Relaxed structures from a DFT study of Ti on Hf's site next to interstitial N in HfO2 (P21/c)

They can include metastable forms and reference structures, such as a clean host or a free molecule. Learned potentials proposed many of the starting structures, and made any amorphous part.

A periodic cell (Hf47NO96Ti, charge +2, net moment 1 μB), relaxed in r2SCAN:
145
Lattice="-4.2421 10.3633 -5.2226 4.2421 10.3633 5.2226 11.0983 -5.1817 -5.2226" pbc="T T T"
Hf 7.74 7.546 -8.907
O 6.165 6.436 -7.937
O 6.678 3.92 -7.733
O 6.664 9.111 -7.722
O 8.508 1.704 -7.037
O 3.363 6.903 -7.003
O 8.471 6.927 -7.015
Hf -0.03 7.981 -6.767
Hf 5.104 2.817 -6.744
Hf 5.093 7.986 -6.738
Hf 7.308 0.212 -6.313
Hf 2.187 5.397 -6.3
Hf 7.301 5.393 -6.323
Hf 2.198 10.587 -6.319
Hf 7.315 10.604 -6.331
O 9.039 9.53 -6.055
O 9.031 -0.875 -6.021
O 3.913 4.332 -6.009
O 9.016 4.316 -6.049
O -1.175 9.513 -6.044
O 3.891 9.461 -5.988
O 10.855 -3.841 -5.326
O 5.734 1.33 -5.337
O 10.85 1.344 -5.345
O 0.629 6.527 -5.329
O 5.73 6.514 -5.32
O 10.831 6.552 -5.342
O 0.628 11.697 -5.332
O 5.731 11.687 -5.334
O 10.873 11.698 -5.342
O 6.228 3.847 -5.121
O 1.13 9.023 -5.106
O 6.233 9.034 -5.104
O 8.045 0.874 -4.416
O 8.042 6.042 -4.429
O -2.192 11.2 -4.389
O 2.934 11.209 -4.411
O 8.057 11.241 -4.417
O 2.927 6.069 -4.323
Hf 9.753 -0.201 -4.113
Hf 4.652 4.968 -4.144
Hf 9.745 4.958 -4.104
Hf -0.467 10.15 -4.143
Hf 4.657 10.151 -4.141
Hf 9.785 10.162 -4.141
Hf 9.77 15.327 -4.134
Hf 6.868 2.377 -3.705
Hf 12.035 2.392 -3.744
Hf 1.762 7.621 -3.738
Hf 6.93 7.558 -3.741
Hf 11.992 7.557 -3.71
Hf 1.76 12.731 -3.706
Hf 6.883 12.737 -3.695
Hf 11.998 12.734 -3.708
O -1.598 13.777 -3.465
O 8.583 -1.708 -3.397
O 3.491 3.438 -3.437
O 8.578 3.462 -3.411
O -1.594 8.607 -3.434
O 8.618 8.638 -3.441
O 3.478 13.798 -3.413
O 8.59 13.833 -3.404
O 3.559 8.605 -3.278
O 5.293 1.275 -2.723
O 10.422 1.271 -2.735
O 0.35 6.434 -2.691
O 10.416 6.438 -2.729
O 5.279 6.514 -2.7
O 0.169 11.626 -2.717
O 5.321 11.589 -2.715
O 10.424 11.623 -2.725
O 5.3 16.797 -2.72
O 5.781 -1.247 -2.501
O 0.659 3.892 -2.483
O 10.906 3.918 -2.493
O 5.788 3.971 -2.516
O 0.701 9.115 -2.492
O 5.851 9.078 -2.472
O 10.921 9.099 -2.503
O 0.692 14.285 -2.504
O 5.784 14.286 -2.481
O 7.615 1.715 -1.805
O 12.733 1.75 -1.813
O 2.486 1.762 -1.768
O 7.618 6.902 -1.82
O 12.732 6.87 -1.834
O 2.531 11.988 -1.821
O 7.617 12.111 -1.782
O 2.493 17.273 -1.82
Ti 4.565 7.963 -1.642
Hf -0.929 2.785 -1.518
Hf 4.23 2.813 -1.532
Hf 9.349 2.796 -1.526
O 2.581 7.083 -1.532
Hf -0.909 7.995 -1.514
Hf 9.35 7.983 -1.524
Hf -0.914 13.207 -1.533
Hf 4.218 13.159 -1.521
Hf 1.333 0.215 -1.073
Hf 6.468 5.389 -1.079
Hf 11.545 5.381 -1.084
Hf 1.198 10.647 -1.1
Hf 6.471 10.608 -1.069
Hf 1.337 15.758 -1.095
Hf 1.257 5.273 -1.024
O 3.075 4.399 -0.877
O 8.166 4.305 -0.8
O 13.274 4.31 -0.79
O 2.89 9.139 -0.799
O 8.164 9.497 -0.815
O 3.053 14.661 -0.802
N 2.239 7.957 -0.554
O 4.894 6.59 -0.183
O 9.973 6.508 -0.111
O 4.843 11.679 -0.108
O 5.283 9.044 0.025
O 0.238 3.844 0.111
O 5.352 3.847 0.099
O 10.473 3.839 0.125
O 10.476 9.023 0.111
O 0.169 9.101 0.132
O 0.251 14.22 0.108
O 5.362 14.206 0.129
O 0.258 19.393 0.103
O 2.092 11.213 0.736
O 7.16 6.024 0.822
O 12.298 6.062 0.806
O 7.158 11.209 0.831
O 2.093 16.412 0.805
O 1.996 5.902 0.894
Hf 3.785 4.963 1.084
Hf 8.901 4.955 1.098
Hf 8.912 10.144 1.088
Hf 3.82 10.18 1.145
Hf 3.799 15.328 1.094
Hf 5.998 7.561 1.499
Hf 11.117 7.551 1.529
Hf 6.011 12.744 1.536
O 7.72 8.629 1.776
O 2.613 8.706 1.845
O 2.614 13.812 1.796
O 4.428 6.442 2.462
O 4.43 11.602 2.514
O 4.95 9.112 2.703
Hf 3.353 7.995 3.706

A periodic cell (Hf47NO96Ti, charge +1), relaxed in r2SCAN:
145
Lattice="-4.2421 10.3633 -5.2226 4.2421 10.3633 5.2226 11.0983 -5.1817 -5.2226" pbc="T T T"
Hf 7.741 7.553 -8.911
O 6.168 6.439 -7.932
O 6.67 3.92 -7.72
O 6.668 9.115 -7.723
O 8.5 1.71 -7.031
O 3.364 6.912 -6.997
O 8.472 6.926 -7.018
Hf -0.028 7.98 -6.766
Hf 5.087 2.811 -6.737
Hf 5.096 7.992 -6.735
Hf 7.306 0.212 -6.312
Hf 2.19 5.396 -6.299
Hf 7.302 5.398 -6.308
Hf 2.205 10.584 -6.319
Hf 7.315 10.609 -6.33
O 9.036 9.526 -6.05
O 9.034 -0.87 -6.025
O 3.913 4.332 -6.014
O 9.028 4.322 -6.048
O -1.184 9.51 -6.046
O 3.909 9.481 -6.01
O 10.866 1.351 -5.353
O 10.851 -3.835 -5.326
O 5.734 1.329 -5.333
O 0.623 6.523 -5.339
O 5.724 6.517 -5.316
O 10.817 6.547 -5.341
O 0.625 11.689 -5.337
O 5.739 11.691 -5.341
O 10.868 11.701 -5.337
O 6.225 3.847 -5.114
O 1.124 9.024 -5.119
O 6.236 9.034 -5.101
O 8.05 0.872 -4.416
O 8.036 6.043 -4.412
O -2.193 11.207 -4.393
O 2.93 11.203 -4.407
O 8.062 11.246 -4.423
O 2.901 6.032 -4.326
Hf 9.765 -0.197 -4.12
Hf 4.652 4.972 -4.126
Hf 9.754 4.958 -4.119
Hf -0.469 10.148 -4.15
Hf 4.655 10.121 -4.117
Hf 9.775 10.152 -4.137
Hf 9.766 15.326 -4.12
Hf 12.067 2.403 -3.751
Hf 6.869 2.376 -3.703
Hf 1.768 7.623 -3.737
Hf 6.88 7.561 -3.7
Hf 11.993 7.554 -3.71
Hf 1.765 12.727 -3.71
Hf 6.876 12.73 -3.694
Hf 11.989 12.732 -3.702
O -1.607 13.79 -3.464
O 8.594 -1.711 -3.406
O 3.499 3.424 -3.441
O 8.586 3.458 -3.422
O -1.614 8.613 -3.439
O 3.547 8.573 -3.373
O 8.598 8.644 -3.428
O 3.483 13.8 -3.42
O 8.586 13.828 -3.396
O 5.295 1.265 -2.723
O 10.441 1.278 -2.748
O 0.304 6.43 -2.707
O 10.42 6.438 -2.731
O 5.278 6.464 -2.693
O 0.162 11.634 -2.729
O 5.309 11.596 -2.723
O 10.417 11.618 -2.721
O 5.306 16.798 -2.723
O 5.786 -1.25 -2.504
O 0.669 3.901 -2.49
O 5.796 3.939 -2.512
O 10.91 3.925 -2.504
O 0.67 9.124 -2.517
O 5.802 9.072 -2.454
O 10.918 9.101 -2.503
O 0.688 14.294 -2.507
O 5.786 14.285 -2.484
O 7.621 1.717 -1.808
O 12.747 1.744 -1.823
O 2.483 1.758 -1.772
O 7.628 6.894 -1.81
O 12.738 6.876 -1.828
O 2.512 12.024 -1.819
O 7.606 12.087 -1.783
O 2.491 17.272 -1.812
O 2.504 7.125 -1.643
Hf -0.917 2.797 -1.521
Hf 4.231 2.805 -1.53
Hf 9.357 2.796 -1.532
Ti 4.4 7.905 -1.548
Hf -0.901 7.992 -1.528
Hf 9.345 7.983 -1.526
Hf -0.914 13.206 -1.536
Hf 4.215 13.16 -1.526
Hf 1.328 0.218 -1.076
Hf 6.47 5.382 -1.094
Hf 11.549 5.384 -1.085
Hf 1.199 10.642 -1.116
Hf 6.436 10.566 -1.085
Hf 1.332 15.761 -1.092
Hf 1.276 5.314 -1.047
O 3.081 4.397 -0.884
O 2.909 9.338 -0.921
O 8.18 4.298 -0.803
O 13.269 4.306 -0.768
O 8.159 9.49 -0.81
O 3.049 14.667 -0.808
N 2.714 7.991 -0.476
O 4.929 6.509 -0.163
O 9.983 6.509 -0.113
O 4.843 11.677 -0.118
O 5.356 3.828 0.098
O 10.485 3.839 0.12
O 0.251 3.858 0.103
O 5.276 9.017 0.083
O 10.476 9.024 0.111
O 0.218 9.072 0.104
O 0.247 14.217 0.107
O 5.357 14.198 0.121
O 0.252 19.398 0.116
O 2.082 11.233 0.737
O 7.181 6.026 0.821
O 12.298 6.061 0.814
O 7.147 11.194 0.832
O 2.083 16.408 0.81
O 2.02 5.932 0.86
Hf 3.801 4.967 1.075
Hf 8.907 4.955 1.092
Hf 8.901 10.141 1.086
Hf 3.817 10.19 1.132
Hf 3.799 15.33 1.09
Hf 5.997 7.551 1.497
Hf 11.12 7.556 1.529
Hf 6.016 12.739 1.526
O 7.724 8.622 1.78
O 2.614 13.817 1.799
O 2.59 8.766 1.887
O 4.421 6.451 2.465
O 4.43 11.61 2.506
O 4.945 9.114 2.721
Hf 3.359 8.008 3.714

A periodic cell (Hf47NO96Ti, charge -1), relaxed in r2SCAN:
145
Lattice="-4.2421 10.3633 -5.2226 4.2421 10.3633 5.2226 11.0983 -5.1817 -5.2226" pbc="T T T"
Hf 7.752 7.559 -8.926
O 6.18 6.454 -7.935
O 6.66 3.922 -7.705
O 6.671 9.122 -7.723
O 8.493 1.718 -7.026
O 3.375 6.914 -7.025
O 8.487 6.909 -7.029
Hf -0.025 7.983 -6.762
Hf 5.074 2.791 -6.731
Hf 5.096 8 -6.745
Hf 7.316 0.209 -6.308
Hf 2.198 5.393 -6.327
Hf 7.306 5.406 -6.301
Hf 2.197 10.575 -6.313
Hf 7.308 10.598 -6.317
O 9.04 -0.874 -6.036
O 3.916 4.311 -6.035
O 9.024 4.315 -6.035
O -1.202 9.493 -6.042
O 3.92 9.502 -6.034
O 9.025 9.498 -6.025
O 10.871 1.348 -5.357
O 0.62 6.51 -5.35
O 10.848 -3.849 -5.331
O 5.75 1.327 -5.329
O 5.729 6.52 -5.336
O 10.817 6.536 -5.342
O 0.624 11.696 -5.34
O 5.736 11.692 -5.336
O 10.86 11.693 -5.317
O 6.221 3.845 -5.102
O 1.112 9.025 -5.124
O 6.232 9.032 -5.108
O 2.928 6.026 -4.454
O 8.064 0.871 -4.417
O 8.037 6.049 -4.411
O -2.176 11.234 -4.422
O 2.924 11.205 -4.398
O 8.06 11.242 -4.417
Hf -0.463 10.137 -4.151
Hf 9.794 -0.198 -4.139
Hf 4.652 4.965 -4.13
Hf 9.755 4.968 -4.125
Hf 4.651 10.112 -4.111
Hf 9.773 10.14 -4.13
Hf 9.763 15.323 -4.09
Hf 6.87 2.371 -3.698
Hf 12.057 2.433 -3.693
Hf 1.774 7.538 -3.731
Hf 11.998 7.538 -3.715
Hf 6.844 7.562 -3.681
Hf 1.763 12.74 -3.715
Hf 6.869 12.723 -3.683
Hf 11.985 12.73 -3.692
O 3.519 8.556 -3.478
O 8.605 -1.706 -3.421
O 3.475 3.459 -3.418
O 8.581 3.458 -3.423
O -1.638 8.639 -3.426
O 8.589 8.642 -3.421
O -1.631 13.836 -3.423
O 3.482 13.811 -3.43
O 8.577 13.824 -3.375
O 5.299 1.252 -2.724
O 10.445 1.286 -2.744
O 0.205 6.44 -2.73
O 5.302 6.424 -2.731
O 10.426 6.443 -2.735
O 0.172 11.626 -2.738
O 5.291 11.597 -2.72
O 10.415 11.613 -2.715
O 5.309 16.798 -2.735
O 5.801 -1.255 -2.501
O 0.681 3.923 -2.497
O 5.791 3.917 -2.497
O 10.867 3.936 -2.48
O 0.672 9.101 -2.513
O 5.765 9.058 -2.487
O 10.919 9.102 -2.503
O 0.684 14.299 -2.505
O 5.781 14.276 -2.494
O 2.591 6.812 -1.919
O 2.499 1.718 -1.801
O 7.613 1.718 -1.801
O 12.757 1.697 -1.811
O 7.632 6.897 -1.809
O 12.749 6.871 -1.819
O 2.49 12.088 -1.819
O 7.602 12.069 -1.793
O 2.502 17.263 -1.809
Ti 4.137 7.925 -1.588
Hf -0.883 2.797 -1.528
Hf 4.22 2.807 -1.527
Hf 9.333 2.81 -1.518
Hf -0.89 7.992 -1.523
Hf 9.34 7.988 -1.532
Hf -0.903 13.195 -1.527
Hf 4.221 13.165 -1.518
Hf 1.314 0.214 -1.101
Hf 1.34 5.405 -1.096
Hf 6.423 5.421 -1.102
Hf 11.563 5.387 -1.076
Hf 6.396 10.527 -1.083
Hf 1.264 10.619 -1.133
Hf 1.324 15.774 -1.094
N 3.14 9.527 -1.011
O 3.042 4.304 -0.803
O 8.156 4.312 -0.811
O 8.176 9.502 -0.822
O 3.041 14.672 -0.812
O 13.223 4.266 -0.659
O 4.887 6.527 -0.153
O 9.993 6.511 -0.122
O 3 8.409 -0.09
O 4.871 11.717 -0.104
O 5.359 3.846 0.107
O 10.466 3.84 0.128
O 0.257 3.851 0.108
O 10.482 9.027 0.107
O 0.234 9.062 0.112
O 0.248 14.211 0.11
O 5.356 14.213 0.112
O 0.246 19.402 0.133
O 5.476 9.081 0.161
O 2.066 11.236 0.74
O 7.178 6.047 0.805
O 2.073 6.059 0.807
O 12.298 6.07 0.826
O 7.196 11.241 0.809
O 2.074 16.413 0.81
Hf 3.777 10.093 1.039
Hf 3.799 4.986 1.076
Hf 8.891 4.962 1.078
Hf 8.893 10.145 1.079
Hf 3.791 15.323 1.086
Hf 5.988 7.568 1.491
Hf 11.123 7.566 1.522
Hf 5.998 12.72 1.516
O 7.742 8.624 1.794
O 2.616 13.813 1.798
O 2.434 8.899 2.117
O 4.412 6.456 2.487
O 4.436 11.594 2.495
O 4.916 9.072 2.732
Hf 3.341 8.027 3.745
